Relaxed structures: monolayer MoSSe (Se side down) on V(100)

The learned potential PET-MAD placed the sheet on the contact. DFT then relaxed the sheet and the contact's outer planes.

The sheet on a slab of the contact (Mo15S15Se15V90), relaxed in r2SCAN+rVV10:
135
Lattice="-9.71 0 0 4.855 -14.0151 0 0 0 26.8862" pbc="T T F"
V 2.913 -13.081 7.074
V -3.884 -12.146 7.074
V -0.971 -11.212 7.074
V 1.942 -10.278 7.074
V -4.855 -9.343 7.074
V -1.942 -8.409 7.074
V 0.971 -7.475 7.074
V -5.826 -6.54 7.074
V -2.913 -5.606 7.074
V 0 -4.672 7.074
V -6.797 -3.737 7.074
V -3.884 -2.803 7.074
V -0.971 -1.869 7.074
V -7.768 -0.934 7.074
V -4.855 0 7.074
V -1.942 -13.081 8.346
V 0.971 -12.146 8.346
V 3.884 -11.212 8.346
V -2.913 -10.278 8.346
V 0 -9.343 8.346
V 2.913 -8.409 8.346
V -3.884 -7.475 8.346
V -0.971 -6.54 8.346
V 1.942 -5.606 8.346
V -4.855 -4.672 8.346
V -1.942 -3.737 8.346
V 0.971 -2.803 8.346
V -5.826 -1.869 8.346
V -2.913 -0.934 8.346
V 0 0 8.346
V 2.913 -13.081 9.817
V -3.884 -12.146 9.817
V -0.971 -11.212 9.817
V 1.942 -10.278 9.817
V -4.855 -9.343 9.817
V -1.942 -8.409 9.817
V 0.971 -7.475 9.817
V -5.826 -6.54 9.817
V -2.913 -5.606 9.817
V 0 -4.672 9.817
V -6.797 -3.737 9.817
V -3.884 -2.803 9.817
V -0.971 -1.869 9.817
V -7.768 -0.934 9.817
V -4.855 0 9.817
V -1.942 -13.081 11.338
V 0.971 -12.146 11.338
V 3.884 -11.212 11.338
V -2.913 -10.278 11.338
V 0 -9.343 11.338
V 2.913 -8.409 11.338
V -3.884 -7.475 11.338
V -0.971 -6.54 11.338
V 1.942 -5.606 11.338
V -4.855 -4.672 11.338
V -1.942 -3.737 11.338
V 0.971 -2.803 11.338
V -5.826 -1.869 11.338
V -2.913 -0.934 11.338
V 0 0 11.338
V 0.015 -13.994 12.711
V 1.963 -10.247 12.741
V -6.812 -3.751 12.705
V 2.94 -13.055 12.795
V -3.876 -12.117 12.815
V -0.956 -11.182 12.785
V -4.831 -9.337 12.788
V -1.953 -8.424 12.806
V 0.951 -7.506 12.759
V -5.842 -6.584 12.779
V -2.902 -5.646 12.788
V 0.005 -4.706 12.789
V -3.869 -2.833 12.768
V -0.955 -1.876 12.804
V -7.788 -0.9 12.815
V 1.106 -12.047 14.086
V 0.04 -9.342 14.08
V 2.907 -8.422 14.083
V 1.878 -5.73 14.12
V -1.889 -12.96 14.232
V -5.771 -11.156 14.171
V -3.906 -7.524 14.239
V -1.003 -6.568 14.153
V -4.827 -4.825 14.167
V -1.796 -3.821 14.221
V 0.873 -2.779 14.235
V -5.798 -1.871 14.19
V -2.758 -0.963 14.163
V -2.907 -10.341 14.306
V 4.701 -13.868 14.415
Se -6.838 -3.811 15.24
Se 0.135 -13.962 15.261
Se -3.751 -2.961 15.491
Se -7.874 -0.771 15.606
Se -4.949 -11.725 16.461
Se -1.742 -11.731 16.488
Se -3.274 -8.783 16.485
Se -1.751 -0.566 16.532
Se 1.555 -11.71 16.605
Se -6.54 -8.809 16.567
Se -0.059 -8.83 16.568
Se -4.822 -5.869 16.596
Se -1.682 -5.918 16.607
Se -0.15 -3.238 16.594
Se 1.605 -6.033 16.699
Mo -1.777 -13.749 18.117
Mo -4.909 -13.569 18.203
Mo -3.351 -10.758 18.177
Mo -0.092 -10.758 18.214
Mo 3.182 -10.72 18.229
Mo -4.892 -7.895 18.238
Mo -4.858 -2.378 18.203
Mo -8.095 -2.188 18.183
Mo 1.568 -13.61 18.284
Mo -1.668 -7.911 18.26
Mo 1.558 -7.944 18.309
Mo -0.034 -5.088 18.334
Mo -6.423 -5.081 18.358
Mo -3.287 -5.059 18.394
Mo -1.704 -2.285 18.358
S -1.729 -11.823 19.629
S -4.917 -11.705 19.709
S 1.537 -11.691 19.741
S -3.293 -8.902 19.725
S -6.506 -3.148 19.706
S -4.979 -0.517 19.653
S -8.17 -0.441 19.712
S -6.494 -8.869 19.777
S -0.092 -8.916 19.781
S -1.65 -6.059 19.839
S 1.605 -6.041 19.834
S -3.343 -3.178 19.844
S 0.045 -3.153 19.781
S -1.647 -0.405 19.8
S -4.877 -6.072 19.854

The sheet on a slab of the contact (Mo15S15Se15V105), relaxed in r2SCAN+rVV10:
150
Lattice="-9.71 0 0 4.855 -14.0151 0 0 0 28.3651" pbc="T T F"
V -1.942 -13.081 7.07
V 0.971 -12.146 7.07
V 3.884 -11.212 7.07
V -2.913 -10.278 7.07
V 0 -9.343 7.07
V 2.913 -8.409 7.07
V -3.884 -7.475 7.07
V -0.971 -6.54 7.07
V 1.942 -5.606 7.07
V -4.855 -4.672 7.07
V -1.942 -3.737 7.07
V 0.971 -2.803 7.07
V -5.826 -1.869 7.07
V -2.913 -0.934 7.07
V 0 0 7.07
V 2.913 -13.081 8.343
V -3.884 -12.146 8.343
V -0.971 -11.212 8.343
V 1.942 -10.278 8.343
V -4.855 -9.343 8.343
V -1.942 -8.409 8.343
V 0.971 -7.475 8.343
V -5.826 -6.54 8.343
V -2.913 -5.606 8.343
V 0 -4.672 8.343
V -6.797 -3.737 8.343
V -3.884 -2.803 8.343
V -0.971 -1.869 8.343
V -7.768 -0.934 8.343
V -4.855 0 8.343
V -1.942 -13.081 9.825
V 0.971 -12.146 9.825
V 3.884 -11.212 9.825
V -2.913 -10.278 9.825
V 0 -9.343 9.825
V 2.913 -8.409 9.825
V -3.884 -7.475 9.825
V -0.971 -6.54 9.825
V 1.942 -5.606 9.825
V -4.855 -4.672 9.825
V -1.942 -3.737 9.825
V 0.971 -2.803 9.825
V -5.826 -1.869 9.825
V -2.913 -0.934 9.825
V 0 0 9.825
V 2.913 -13.081 11.32
V -3.884 -12.146 11.32
V -0.971 -11.212 11.32
V 1.942 -10.278 11.32
V -4.855 -9.343 11.32
V -1.942 -8.409 11.32
V 0.971 -7.475 11.32
V -5.826 -6.54 11.32
V -2.913 -5.606 11.32
V 0 -4.672 11.32
V -6.797 -3.737 11.32
V -3.884 -2.803 11.32
V -0.971 -1.869 11.32
V -7.768 -0.934 11.32
V -4.855 0 11.32
V -1.942 -13.081 12.799
V 0.971 -12.146 12.799
V 3.884 -11.212 12.799
V -2.913 -10.278 12.799
V 0 -9.343 12.799
V 2.913 -8.409 12.799
V -3.884 -7.475 12.799
V -0.971 -6.54 12.799
V 1.942 -5.606 12.799
V -4.855 -4.672 12.799
V -1.942 -3.737 12.799
V 0.971 -2.803 12.799
V -5.826 -1.869 12.799
V -2.913 -0.934 12.799
V 0 0 12.799
V 2.901 -13.095 14.179
V -4.828 -9.325 14.182
V -2.891 -5.573 14.214
V -3.902 -2.834 14.232
V -3.865 -12.183 14.255
V -0.947 -11.224 14.286
V 1.928 -10.24 14.307
V -1.9 -8.381 14.28
V 0.976 -7.443 14.313
V -5.809 -6.514 14.27
V 0.029 -4.665 14.273
V -6.807 -3.761 14.296
V -0.985 -1.914 14.259
V -7.751 -0.985 14.275
V -4.845 -0.039 14.276
V -4.817 -4.671 15.548
V -2.724 -10.326 15.648
V -3.722 -7.375 15.558
V -1.936 -3.75 15.563
V -5.857 -1.919 15.636
V -2.965 -1.069 15.593
V -1.775 -13.196 15.717
V 0.87 -12.104 15.728
V -5.791 -11.217 15.677
V -6.737 -8.291 15.718
V -0.925 -6.429 15.689
V 0.948 -2.892 15.738
V 0.045 -0.179 15.652
V 1.947 -5.709 15.841
V -0.144 -9.152 15.945
Se 2.879 -13.158 16.704
Se -4.696 -9.294 16.721
Se -3.739 -12.312 16.962
Se 1.853 -10.111 17.098
Se -0.066 -7.062 17.92
Se -1.739 -9.919 18.01
Se -6.571 -7.059 17.96
Se -4.894 -4.162 18.039
Se -8.106 -4.111 17.964
Se -1.662 -4.14 18.036
Se -0.133 -12.586 18.076
Se -3.279 -7.045 18.075
Se -6.517 -1.247 18.081
Se 0.047 -1.198 18.078
Se -3.231 -1.365 18.174
Mo 3.085 -9.078 19.592
Mo -4.841 -11.726 19.681
Mo 1.634 -11.538 19.665
Mo -0.032 -8.901 19.672
Mo -4.922 -6.089 19.688
Mo -1.649 -6.054 19.698
Mo 1.526 -6.09 19.651
Mo -6.5 -3.244 19.737
Mo -0.017 -3.228 19.715
Mo -1.688 -11.638 19.837
Mo -3.273 -8.942 19.757
Mo -3.277 -3.279 19.782
Mo -4.869 -0.422 19.812
Mo -1.554 -0.412 19.837
Mo -8.121 -0.388 19.869
S -4.968 -9.862 21.125
S -6.564 -7.153 21.102
S 3.223 -12.496 21.186
S 1.553 -9.788 21.19
S -3.294 -7.024 21.213
S -0.041 -7.04 21.178
S -8.126 -4.236 21.201
S -1.62 -4.206 21.25
S -3.327 -12.526 21.324
S 0.061 -12.504 21.262
S -1.629 -9.752 21.27
S -4.925 -4.249 21.256
S -6.487 -1.392 21.316
S -3.232 -1.378 21.311
S -0.002 -1.404 21.329
